Relaxed surfaces of AgCaF4 (I4/mcm)

Miller indices refer to the conventional cell with roughly a = 5.6 Å, c = 11.0 Å. A slab's termination, or an adsorbate's site, needn't be the most stable one. Unless it was free, the lattice is the bulk crystal's, which may come from another functional.

A (112) slab (16 Ag, 16 Ca and 64 F atoms), relaxed in r2SCAN:
96
Lattice="7.7636 0 0 0 13.3694 0 0 0 26.6653" pbc="T T F"
F 5.823 1.602 7.55
F 5.823 8.287 7.55
F 4.191 4.502 7.849
F 7.455 4.502 7.849
F 4.191 11.187 7.849
F 7.455 11.187 7.849
F 1.941 0.894 8.063
F 1.941 7.579 8.063
Ag 1.941 5.556 8.503
Ag 1.941 12.241 8.503
Ca 3.979 2.273 8.599
Ca 7.666 2.273 8.599
Ag 5.823 5.629 8.56
Ca 3.979 8.957 8.599
Ca 7.666 8.957 8.599
Ag 5.823 12.314 8.56
F 1.941 3.516 8.818
F 1.941 10.2 8.818
F 4.29 0.114 9.424
F 7.355 0.114 9.424
F 4.29 6.799 9.424
F 7.355 6.799 9.424
F 5.823 3.126 9.724
F 5.823 9.811 9.724
F 1.941 5.884 10.665
F 1.941 12.569 10.665
F 0.44 2.203 10.869
F 3.442 2.203 10.869
F 0.44 8.888 10.869
F 3.442 8.888 10.869
F 5.823 5.457 11.398
F 5.823 12.142 11.398
Ca 0.008 0.027 11.73
Ca 3.874 0.027 11.73
Ag 1.941 3.384 11.748
Ca 0.008 6.712 11.73
Ca 3.874 6.712 11.73
Ag 1.941 10.069 11.748
Ag 5.823 3.397 11.792
Ag 5.823 10.081 11.792
F 5.823 1.328 12.126
F 5.823 8.012 12.126
F 0.422 4.55 12.61
F 3.46 4.55 12.61
F 0.422 11.235 12.61
F 3.46 11.235 12.61
F 1.941 0.833 12.796
F 1.941 7.518 12.796
F 5.823 3.676 13.869
F 5.823 10.36 13.869
F 4.304 6.643 14.055
F 7.342 6.643 14.055
F 4.304 13.327 14.055
F 7.342 13.327 14.055
F 1.941 3.181 14.54
F 1.941 9.865 14.54
Ag 1.941 1.112 14.874
Ag 5.823 1.124 14.918
Ca 3.89 4.481 14.935
Ca 7.755 4.481 14.935
Ag 1.941 7.796 14.874
Ag 5.823 7.809 14.918
Ca 3.89 11.166 14.935
Ca 7.755 11.166 14.935
F 1.941 5.736 15.267
F 1.941 12.42 15.267
F 4.322 2.305 15.796
F 7.324 2.305 15.796
F 4.322 8.99 15.796
F 7.324 8.99 15.796
F 5.823 5.309 16
F 5.823 11.993 16
F 1.941 1.382 16.941
F 1.941 8.067 16.941
F 0.408 4.395 17.241
F 3.473 4.395 17.241
F 0.408 11.079 17.241
F 3.473 11.079 17.241
F 5.823 0.993 17.847
F 5.823 7.677 17.847
Ca 0.097 2.236 18.066
Ca 3.785 2.236 18.066
Ag 1.941 5.564 18.105
Ca 0.097 8.92 18.066
Ca 3.785 8.92 18.066
Ag 1.941 12.249 18.105
Ag 5.823 5.637 18.162
Ag 5.823 12.322 18.162
F 5.823 3.614 18.602
F 5.823 10.299 18.602
F 0.309 0.006 18.816
F 3.573 0.006 18.816
F 0.309 6.691 18.816
F 3.573 6.691 18.816
F 1.941 2.906 19.115
F 1.941 9.591 19.115

A (100) slab (8 Ag, 8 Ca and 32 F atoms), relaxed in r2SCAN:
48
Lattice="5.4897 0 0 0 10.8842 0 0 0 25.3995" pbc="T T F"
F 4.115 1.43 7.57
F 1.375 4.012 7.57
F 1.375 6.872 7.57
F 4.115 9.454 7.57
Ag 2.978 0 8.515
Ag 2.511 5.442 8.515
Ca 0 2.721 8.688
Ca 0 8.163 8.688
F 1.742 1.441 9.504
F 3.748 4.002 9.505
F 3.748 6.883 9.505
F 1.742 9.444 9.504
F 4.447 1.478 10.346
F 1.043 3.964 10.346
F 1.043 6.921 10.346
F 4.447 9.406 10.346
Ca 2.745 2.721 11.292
Ca 2.745 8.163 11.292
Ag 0.039 0 11.351
Ag 5.451 5.442 11.351
F 1.112 1.465 12.373
F 4.378 3.977 12.373
F 4.378 6.908 12.373
F 1.112 9.419 12.373
F 3.857 1.465 13.027
F 1.633 3.977 13.027
F 1.633 6.908 13.027
F 3.857 9.419 13.027
Ag 2.784 0 14.049
Ag 2.706 5.442 14.049
Ca 0 2.721 14.107
Ca 0 8.163 14.107
F 1.702 1.478 15.054
F 3.787 3.964 15.054
F 3.787 6.921 15.054
F 1.702 9.406 15.054
F 4.487 1.441 15.895
F 1.003 4.002 15.895
F 1.003 6.883 15.895
F 4.487 9.444 15.895
Ca 2.745 2.721 16.712
Ca 2.745 8.163 16.712
Ag 0.234 0 16.885
Ag 5.256 5.442 16.885
F 1.37 1.43 17.83
F 4.12 4.012 17.829
F 4.12 6.872 17.829
F 1.37 9.454 17.83

A (111) slab (12 Ag, 12 Ca and 48 F atoms, net moment 2 μB), relaxed in r2SCAN with the first 30 atoms held:
72
Lattice="7.7636 0 0 3.8818 11.5557 0 0 0 26.3883" pbc="T T F"
F 8.188 10.84 11.166
F 11.221 10.84 11.166
F 5.823 4.92 11.566
Ag 1.941 0.652 11.654
Ag 5.823 0.652 11.654
F 9.705 7.94 11.742
F 4.306 2.02 12.142
F 7.339 2.02 12.142
F 5.823 7.655 12.541
Ca 3.882 8.993 12.568
Ca 7.764 8.993 12.568
F 5.823 10.331 12.595
F 3.458 4.41 12.994
F 8.188 4.41 12.994
F 9.705 10.046 13.394
Ag 1.941 5.778 13.482
Ag 5.823 5.778 13.482
F 1.941 1.51 13.57
F 3.458 7.146 13.97
F 8.188 7.146 13.97
F 5.823 1.225 14.37
Ca 3.882 2.563 14.396
Ca 7.764 2.563 14.396
F 5.823 3.901 14.423
F 4.306 9.536 14.822
F 7.339 9.536 14.822
F 1.941 3.616 15.222
Ag 5.823 10.904 15.31
Ag 9.705 10.904 15.31
F 5.823 6.636 15.398
F 0.489 0.586 7.597
F 3.393 0.586 7.597
Ag 5.823 1.789 8.009
Ag 1.941 1.804 8.07
F 5.823 9.261 8.109
F 3.378 3.055 8.449
F 8.267 3.055 8.449
F 9.705 11.194 8.592
F 9.705 8.663 8.725
Ca 3.946 10.153 8.946
Ca 7.699 10.153 8.946
F 4.183 5.801 9.42
F 7.462 5.801 9.42
Ag 9.705 6.933 9.789
Ag 5.823 7.05 9.829
F 5.823 11.324 9.764
F 5.823 2.9 9.923
F 4.287 8.404 10.348
F 7.359 8.404 10.348
F 1.941 2.527 10.716
Ca 3.913 3.873 10.718
Ca 7.733 3.873 10.718
F 1.941 5.154 10.78
F 0.445 0.738 15.817
F 3.437 0.738 15.817
F 9.705 6.455 16.198
Ca 3.963 7.734 16.212
Ca 7.683 7.734 16.212
F 9.705 9.026 16.315
F 4.304 3.188 16.631
F 7.341 3.188 16.631
F 5.823 8.677 17.028
Ag 5.823 4.567 17.133
F 5.823 0.215 17.216
Ag 1.941 4.668 17.157
F 4.177 5.814 17.55
F 7.469 5.814 17.55
Ca 3.895 1.414 17.975
Ca 7.75 1.414 17.975
F 1.941 2.947 18.217
F 1.941 0.409 18.399
F 5.823 2.128 18.924

A (001) slab (4 Ag, 4 Ca and 16 F atoms), relaxed in r2SCAN:
24
Lattice="5.4897 0 0 0 5.4897 0 0 0 25.9042" pbc="T T F"
Ag 0 2.745 8.429
F 4.07 1.325 8.84
F 1.42 4.165 8.84
F 1.407 1.338 8.91
F 4.083 4.151 8.91
Ca 0 0 10.197
Ca 2.745 2.745 10.197
F 4.434 1.689 11.446
F 1.056 3.801 11.446
F 1.664 1.081 11.538
F 3.825 4.409 11.538
Ag 0 2.745 12.93
Ag 2.745 0 12.974
F 4.409 1.664 14.366
F 1.081 3.825 14.366
F 1.689 1.056 14.459
F 3.801 4.434 14.459
Ca 0 0 15.707
Ca 2.745 2.745 15.707
F 4.151 1.407 16.994
F 1.338 4.083 16.994
F 1.325 1.42 17.064
F 4.165 4.07 17.064
Ag 2.745 0 17.475

A (110) slab (12 Ag, 12 Ca and 48 F atoms), relaxed in r2SCAN with the first 24 atoms held:
72
Lattice="7.7636 0 0 0 10.8842 0 0 0 25.1488" pbc="T T F"
F 1.941 1.452 11.392
F 5.823 3.99 11.392
F 5.823 6.894 11.392
F 1.941 9.432 11.392
Ca 0 2.721 11.816
Ca 3.882 2.721 11.816
Ca 0 8.163 11.816
Ca 3.882 8.163 11.816
F 5.823 1.452 12.24
F 1.941 3.99 12.24
F 1.941 6.894 12.24
F 5.823 9.432 12.24
Ag 1.941 0 13.757
Ag 5.823 0 13.757
F 0.424 1.452 13.757
F 3.458 1.452 13.757
F 4.306 3.99 13.757
F 7.339 3.99 13.757
Ag 1.941 5.442 13.757
Ag 5.823 5.442 13.757
F 4.306 6.894 13.757
F 7.339 6.894 13.757
F 0.424 9.432 13.757
F 3.458 9.432 13.757
F 5.823 1.718 7.36
F 1.941 3.724 7.36
F 1.941 7.161 7.36
F 5.823 9.166 7.36
Ca 0 2.721 8.01
Ca 3.882 2.721 8.01
Ca 0 8.163 8.01
Ca 3.882 8.163 8.01
F 1.941 1.393 8.306
F 5.823 4.049 8.306
F 5.823 6.835 8.306
F 1.941 9.491 8.306
Ag 5.823 0 9.784
Ag 1.941 5.442 9.784
Ag 1.941 0 9.855
F 4.31 1.449 9.869
F 7.335 1.449 9.869
F 0.429 3.993 9.869
F 3.453 3.993 9.869
Ag 5.823 5.442 9.855
F 0.429 6.891 9.869
F 3.453 6.891 9.869
F 4.31 9.435 9.869
F 7.335 9.435 9.869
F 5.823 1.414 15.289
F 1.941 4.029 15.289
F 1.941 6.856 15.289
F 5.823 9.471 15.289
Ca 0 2.721 15.701
Ca 3.882 2.721 15.701
Ca 0 8.163 15.701
Ca 3.882 8.163 15.701
F 1.941 1.602 16.162
F 5.823 3.84 16.162
F 5.823 7.044 16.162
F 1.941 9.282 16.162
Ag 5.823 0 17.577
F 4.375 1.305 17.637
F 7.271 1.305 17.637
F 0.493 4.137 17.637
F 3.389 4.137 17.637
Ag 1.941 5.442 17.577
F 0.493 6.747 17.637
F 3.389 6.747 17.637
F 4.375 9.579 17.637
F 7.271 9.579 17.637
Ag 1.941 0 17.699
Ag 5.823 5.442 17.699

A (101) slab (12 Ag, 12 Ca and 48 F atoms), relaxed in r2SCAN with the first 28 atoms held:
72
Lattice="5.4897 0 0 0 12.1903 0 0 0 29.189" pbc="T T F"
F 1.072 2.05 11.876
F 3.817 8.145 11.876
F 3.817 1.779 12.412
F 1.072 7.875 12.412
Ag 2.745 0 12.715
Ag 0 6.095 12.715
F 4.417 4.316 13.019
F 1.672 10.411 13.019
F 1.672 4.046 13.554
F 4.417 10.141 13.554
Ca 0 2.43 13.941
Ca 2.745 8.525 13.941
F 1.672 0.814 14.327
F 4.417 6.909 14.327
F 4.417 0.543 14.862
F 1.672 6.639 14.862
Ag 2.745 4.859 15.166
Ag 0 10.954 15.166
F 3.817 3.08 15.47
F 1.072 9.175 15.47
F 1.072 2.809 16.005
F 3.817 8.905 16.005
Ca 2.745 1.193 16.391
Ca 0 7.289 16.391
F 3.817 5.673 16.777
F 1.072 11.768 16.777
F 1.072 5.402 17.313
F 3.817 11.498 17.313
F 4.432 3.716 7.508
F 1.687 9.811 7.508
Ag 3.117 2.277 8.056
Ag 0.372 8.372 8.056
F 1.782 0.792 8.351
F 4.526 6.887 8.351
F 4.393 0.489 8.597
F 1.648 6.584 8.597
Ca 0.004 4.923 9.085
Ca 2.749 11.018 9.085
F 1.807 3.514 9.276
F 4.551 9.609 9.276
F 4.503 3.035 10.101
F 1.758 9.13 10.101
Ag 0.042 1.224 10.235
Ag 2.787 7.319 10.235
F 3.818 5.53 10.585
F 1.073 11.625 10.585
F 1.087 5.299 11.112
F 3.832 11.394 11.112
Ca 2.737 3.673 11.495
Ca 5.482 9.768 11.495
Ag 5.466 3.627 17.564
Ag 2.721 9.722 17.564
F 4.417 1.844 17.896
F 1.672 7.939 17.896
F 1.682 1.61 18.466
F 4.427 7.705 18.466
Ca 5.468 0.027 18.894
Ca 2.723 6.122 18.894
F 4.286 4.408 19.105
F 1.541 10.504 19.105
F 1.601 4.13 19.944
F 4.346 10.225 19.944
Ag 2.745 2.369 20.135
Ag 0 8.464 20.135
F 3.764 0.562 20.353
F 1.019 6.657 20.353
F 1.056 0.361 20.869
F 3.801 6.456 20.869
Ca 5.252 4.897 21.027
Ca 2.507 10.992 21.027
F 3.904 3.251 21.639
F 1.159 9.346 21.639
